Relaxed structures from a DFT study of a vacancy of O at the 180° domain wall on (100) in polar orthorhombic (Pca21) ZrO2

They can include metastable forms and reference structures, such as a clean host or a free molecule. Learned potentials proposed many of the starting structures, and made any amorphous part.

The defect with the wall at one place (O127Zr64), relaxed in r2SCAN+rVV10:
191
Lattice="5.0826 5.0604 0 -5.0826 5.0604 0 0.0006 -0.3005 42.2086" pbc="T T T"
O -1.285 3.885 0.136
O 3.798 3.885 0.136
O -3.862 6.135 0.488
O 1.221 6.135 0.488
Zr -0.196 2.423 1.166
Zr -0.196 7.483 1.166
Zr -2.699 4.781 1.47
Zr 2.384 4.781 1.47
O -1.043 5.881 2.124
O 4.04 5.881 2.124
O 1.109 3.411 2.497
O 1.109 8.471 2.497
O -1.443 3.438 2.764
O -1.443 8.499 2.764
O -3.515 5.814 3.209
O 1.567 5.814 3.209
Zr -0.184 4.783 3.804
Zr -0.184 9.843 3.804
Zr 2.37 2.394 4.112
Zr 2.37 7.455 4.112
O -0.924 1.386 4.704
O -0.924 6.447 4.704
O 1.105 3.759 5.155
O 1.106 8.819 5.155
O -1.435 3.765 5.393
O 3.647 3.765 5.393
O -3.444 6.441 5.878
O 1.639 6.441 5.878
Zr -0.175 2.393 6.443
Zr -0.175 7.453 6.443
Zr -2.71 4.756 6.758
Zr 2.373 4.756 6.758
O -0.885 5.753 7.316
O 4.197 5.753 7.316
O 1.115 3.379 7.81
O 1.115 8.44 7.81
O -1.429 3.376 8.025
O -1.429 8.436 8.025
O -3.422 5.747 8.533
O 1.661 5.747 8.533
Zr -0.163 4.737 9.079
Zr -0.163 9.797 9.079
Zr 2.381 2.378 9.402
Zr 2.381 7.438 9.401
O -0.873 1.374 9.946
O -0.873 6.434 9.945
O 1.117 3.74 10.457
O 1.117 8.8 10.455
O -1.422 3.74 10.661
O 3.66 3.74 10.662
O -3.406 6.427 11.175
O 1.677 6.426 11.176
Zr -0.16 2.361 11.717
Zr -0.16 7.421 11.718
Zr -2.699 4.723 12.04
Zr 2.383 4.724 12.041
O -0.86 5.714 12.582
O 4.221 5.716 12.583
O 1.123 3.343 13.096
O 1.124 8.403 13.093
O -1.42 3.341 13.298
O -1.42 8.403 13.299
O -3.404 5.71 13.814
O 1.679 5.708 13.818
Zr -0.152 4.702 14.356
Zr -0.15 9.764 14.355
Zr 2.389 2.346 14.679
Zr 2.393 7.405 14.68
O -0.86 1.339 15.225
O -0.861 6.401 15.219
O 1.127 3.708 15.735
O 1.129 8.767 15.727
O -1.409 3.706 15.938
O 3.669 3.71 15.941
O -3.398 6.395 16.451
O 1.686 6.391 16.461
Zr -0.148 2.328 17
Zr -0.15 7.389 16.992
Zr -2.684 4.694 17.316
Zr 2.396 4.687 17.319
O -0.857 5.7 17.872
O 4.214 5.694 17.88
O 1.142 3.311 18.368
O 1.135 8.376 18.351
O -1.395 3.324 18.579
O -1.405 8.373 18.583
O -3.413 5.668 19.081
O 1.675 5.677 19.117
Zr -0.139 9.708 19.646
Zr -0.132 4.695 19.662
Zr 2.386 2.309 19.948
Zr 2.417 7.366 19.922
O -0.921 1.261 20.524
O -0.901 6.36 20.524
O 1.134 3.663 20.997
O 1.119 8.621 20.987
O -1.405 3.672 21.227
O 3.67 3.659 21.237
O -3.505 6.3 21.648
Zr -0.191 2.264 22.281
Zr -0.156 7.303 22.291
Zr 2.34 4.679 22.535
Zr -2.735 4.657 22.564
O -1.028 5.687 23.179
O 4.056 5.702 23.178
O 1.103 3.333 23.592
O 1.102 8.396 23.604
O -1.432 3.283 23.891
O -1.432 8.34 23.906
O 1.419 5.822 24.128
O -3.639 5.77 24.225
Zr -0.161 4.649 24.901
Zr -0.17 9.698 24.91
Zr 2.339 2.268 25.186
Zr 2.335 7.334 25.188
O -1.364 5.955 25.886
O 3.699 5.95 25.874
O -3.844 3.703 26.23
O 1.242 3.71 26.215
O -1.284 3.486 26.509
O -1.285 8.55 26.525
O 1.27 1.218 26.837
O 1.261 6.27 26.805
Zr -2.398 4.924 27.534
Zr 2.679 4.925 27.535
Zr 0.114 2.558 27.828
Zr 0.115 7.615 27.829
O -1.536 1.45 28.479
O -1.532 6.506 28.488
O -3.686 3.899 28.861
O 1.396 3.899 28.857
O -1.14 3.881 29.14
O 3.943 3.88 29.144
O 0.941 1.486 29.562
O 0.951 6.539 29.55
Zr -2.385 2.513 30.169
Zr 2.696 2.512 30.17
Zr -4.935 4.903 30.476
Zr 0.147 4.904 30.476
O -1.637 5.909 31.072
O 3.445 5.909 31.07
O -3.675 3.522 31.515
O 1.407 3.525 31.514
O -1.129 3.52 31.767
O -1.129 8.58 31.768
O 0.897 0.84 32.236
O 0.896 5.902 32.232
Zr -2.389 4.873 32.811
Zr 2.693 4.874 32.81
Zr 0.15 2.51 33.122
Zr 0.149 7.571 33.123
O -1.651 1.491 33.69
O -1.651 6.551 33.691
O -3.669 3.866 34.169
O 1.414 3.866 34.168
O -1.13 3.865 34.407
O 3.953 3.865 34.407
O 0.888 1.485 34.882
O 0.889 6.545 34.881
Zr -2.384 2.489 35.453
Zr 2.699 2.49 35.453
Zr -4.921 4.857 35.764
Zr 0.162 4.857 35.763
O -1.641 5.873 36.337
O 3.441 5.873 36.337
O -3.661 3.487 36.809
O 1.421 3.487 36.809
O -1.119 3.491 37.058
O -1.119 8.551 37.058
O 0.918 0.806 37.5
O 0.918 5.867 37.5
Zr -2.382 4.854 38.099
Zr 2.7 4.854 38.099
Zr 0.171 2.464 38.404
Zr 0.171 7.525 38.404
O -1.576 1.431 39.002
O -1.576 6.492 39.003
O -3.653 3.807 39.442
O 1.43 3.807 39.442
O -1.122 3.836 39.713
O 3.961 3.836 39.714
O 1.033 1.363 40.083
O 1.034 6.424 40.083
Zr -2.396 2.467 40.739
Zr 2.686 2.467 40.739
Zr -4.899 4.825 41.044
Zr 0.184 4.825 41.044
O -1.232 1.113 41.721
O -1.232 6.174 41.721
O 1.272 3.363 42.073
O 1.272 8.423 42.073

The defect with the wall at one place (O127Zr64), relaxed in r2SCAN+rVV10:
191
Lattice="5.0826 5.0604 0 -5.0826 5.0604 0 0.0006 -0.3005 42.2086" pbc="T T T"
O -1.289 3.89 0.139
O 3.794 3.89 0.139
O -3.861 6.158 0.472
O 1.221 6.159 0.472
Zr -0.178 2.458 1.171
Zr -0.178 7.518 1.171
Zr -2.686 4.828 1.462
Zr 2.396 4.828 1.462
O -1.039 5.931 2.124
O 4.043 5.931 2.124
O 1.115 3.478 2.493
O 1.115 8.539 2.493
O -1.431 3.497 2.768
O -1.431 8.558 2.768
O -3.51 5.891 3.197
O 1.572 5.891 3.197
Zr -0.181 4.863 3.803
Zr 4.902 4.862 3.803
Zr 2.373 2.472 4.11
Zr 2.373 7.532 4.11
O -0.917 1.474 4.702
O -0.917 6.534 4.702
O 1.114 3.854 5.151
O 1.114 8.914 5.151
O -1.432 3.861 5.392
O 3.651 3.861 5.392
O -3.445 6.541 5.875
O 1.638 6.541 5.876
Zr -0.168 2.506 6.441
Zr -0.168 7.567 6.441
Zr -2.703 4.864 6.756
Zr 2.38 4.864 6.756
O -0.886 5.875 7.314
O 4.196 5.875 7.314
O 1.116 3.507 7.809
O 1.116 8.567 7.809
O -1.424 3.504 8.024
O -1.424 8.564 8.024
O -3.416 5.882 8.53
O 1.666 5.882 8.53
Zr -0.164 4.884 9.077
Zr 4.919 4.884 9.077
Zr 2.38 2.519 9.399
Zr 2.38 7.579 9.399
O -0.868 1.527 9.944
O -0.868 6.588 9.944
O -3.963 3.899 10.453
O 1.12 3.899 10.454
O -1.424 3.901 10.657
O 3.659 3.901 10.658
O -3.409 6.594 11.175
O 1.674 6.594 11.175
Zr -0.158 2.54 11.715
Zr -0.158 7.6 11.715
Zr -2.697 4.895 12.038
Zr 2.385 4.896 12.039
O -0.864 0.839 12.578
O -0.862 5.898 12.577
O 1.119 3.534 13.097
O 1.12 8.595 13.094
O -1.42 3.533 13.295
O -1.419 8.594 13.295
O -3.399 5.907 13.813
O 1.684 5.905 13.816
Zr -0.157 4.914 14.352
Zr 4.927 4.915 14.351
Zr 2.384 2.552 14.677
Zr 2.388 7.611 14.678
O -0.854 1.561 15.219
O -0.856 6.623 15.214
O -3.956 3.931 15.727
O 1.125 3.934 15.735
O -1.416 3.933 15.929
O 3.662 3.938 15.931
O 1.685 1.57 16.455
O 1.687 6.627 16.463
Zr -0.15 2.574 16.995
Zr -0.152 7.635 16.988
Zr -2.685 4.929 17.313
Zr 2.394 4.922 17.315
O -0.864 0.874 17.863
O -0.852 5.94 17.858
O 1.13 3.567 18.376
O 1.126 8.631 18.356
O -1.401 3.577 18.567
O 3.67 3.564 18.57
O -3.397 5.926 19.088
O 1.69 5.935 19.122
Zr 4.935 4.926 19.629
Zr -0.145 4.972 19.649
Zr -2.672 2.576 19.927
Zr 2.373 2.583 19.95
O -0.875 1.576 20.487
O -0.877 6.668 20.495
O -3.965 3.868 20.994
O 1.127 3.969 21.013
O -1.416 3.981 21.198
O 3.657 3.972 21.206
O 1.617 1.561 21.686
Zr -0.201 2.59 22.263
Zr -0.174 7.648 22.269
Zr -2.727 4.945 22.569
Zr 2.346 4.957 22.553
O -0.943 0.921 23.139
O -0.941 5.973 23.129
O 1.09 3.61 23.615
O 1.089 8.677 23.62
O -1.446 3.612 23.867
O 3.629 3.621 23.875
O 1.559 6.045 24.221
O -3.49 5.997 24.3
Zr -0.191 5 24.892
Zr 4.891 4.995 24.901
Zr -2.749 2.609 25.201
Zr 2.334 2.603 25.2
O -1.009 1.57 25.809
O -0.998 6.633 25.809
O -3.993 3.966 26.241
O 1.092 3.974 26.23
O -1.448 3.99 26.513
O 3.638 3.985 26.523
O 1.467 1.531 26.88
O 1.471 6.58 26.855
Zr -0.17 2.643 27.541
Zr -0.165 7.696 27.543
Zr -2.743 5.011 27.834
Zr 2.344 5.008 27.833
O -1.346 1.314 28.527
O -1.345 6.371 28.529
O 1.235 3.574 28.863
O 1.237 8.631 28.864
O -1.288 3.79 29.148
O 3.796 3.788 29.151
O -3.792 6.051 29.481
O 1.288 6.055 29.472
Zr -2.394 2.353 30.177
Zr -2.394 7.412 30.178
Zr 0.117 4.722 30.467
Zr 0.117 9.78 30.469
O -1.522 5.834 31.134
O 3.559 5.833 31.131
O 1.399 3.376 31.496
O 1.399 8.435 31.497
O -1.137 3.398 31.781
O -1.137 8.458 31.784
O 0.953 0.731 32.197
O 0.954 5.792 32.194
Zr -2.385 4.762 32.812
Zr 2.698 4.762 32.812
Zr 0.148 2.366 33.114
Zr 0.148 7.426 33.114
O -1.628 6.418 33.721
O 3.455 6.418 33.72
O -3.677 3.746 34.15
O 1.406 3.746 34.149
O -1.132 3.749 34.415
O 3.951 3.749 34.415
O 0.909 1.366 34.865
O 0.91 6.425 34.864
Zr -2.392 2.4 35.456
Zr -2.392 7.46 35.456
Zr -4.932 4.763 35.759
Zr 0.15 4.763 35.759
O -1.63 5.799 36.349
O 3.453 5.799 36.349
O -3.671 3.415 36.8
O 1.412 3.415 36.8
O -1.133 3.418 37.066
O -1.133 8.479 37.066
O 0.918 0.746 37.493
O 0.918 5.806 37.493
Zr -2.388 4.799 38.101
Zr 2.695 4.799 38.101
Zr 0.164 2.403 38.402
Zr 0.164 7.464 38.402
O -1.578 1.372 39.018
O -1.578 6.432 39.019
O -3.668 3.765 39.433
O 1.414 3.765 39.433
O -1.132 3.789 39.718
O 3.95 3.789 39.719
O 1.031 1.33 40.078
O 1.031 6.391 40.078
Zr -2.412 2.44 40.748
Zr 2.671 2.44 40.748
Zr -4.921 4.811 41.037
Zr 0.161 4.811 41.036
O -1.233 1.112 41.736
O -1.233 6.173 41.736
O 1.27 3.378 42.068
O 1.27 8.439 42.068
